Relaxed crystal structures

Zr3RhO (Pnma), no spin, relaxed in r2SCAN:
{"group": "Pnma", "cell": {"a": 8.938, "b": 3.354, "c": 11.203}, "sites": [["Zr", "4c", 0.2559, 0.25, 0.3094], ["Zr", "4c", 0.0554, 0.25, 0.6184], ["Zr", "4c", 0.4381, 0.25, 0.6131], ["Rh", "4c", 0.26, 0.25, 0.003], ["O", "4c", 0.006, 0.25, 0.2495]]}

Nd3AuO (Cmcm), relaxed in r2SCAN:
{"group": "Cmcm", "cell": {"a": 3.811, "b": 12.647, "c": 9.844}, "sites": [["Nd", "4c", 0, 0.0608, 0.25], ["Nd", "8f", 0, 0.3725, 0.0592], ["Au", "4c", 0, 0.7533, 0.25], ["O", "4a", 0, 0, 0]]}

Hf3RhO (Cmcm), relaxed in r2SCAN:
{"group": "Cmcm", "cell": {"a": 3.312, "b": 11.107, "c": 8.822}, "sites": [["Hf", "4c", 0, 0.0565, 0.25], ["Hf", "8f", 0, 0.3639, 0.059], ["Rh", "4c", 0, 0.7516, 0.25], ["O", "4a", 0, 0, 0]]}

Y3PtO (Cmcm), relaxed in r2SCAN:
{"group": "Cmcm", "cell": {"a": 3.665, "b": 12.1, "c": 9.333}, "sites": [["Y", "4c", 0, 0.0653, 0.25], ["Y", "8f", 0, 0.369, 0.0655], ["Pt", "4c", 0, 0.7489, 0.25], ["O", "4a", 0, 0, 0]]}

La3AgO (Cmcm), relaxed in r2SCAN:
{"group": "Cmcm", "cell": {"a": 3.88, "b": 13.116, "c": 10.128}, "sites": [["La", "4c", 0, 0.0574, 0.25], ["La", "8f", 0, 0.3768, 0.0544], ["Ag", "4c", 0, 0.7541, 0.25], ["O", "4a", 0, 0, 0]]}
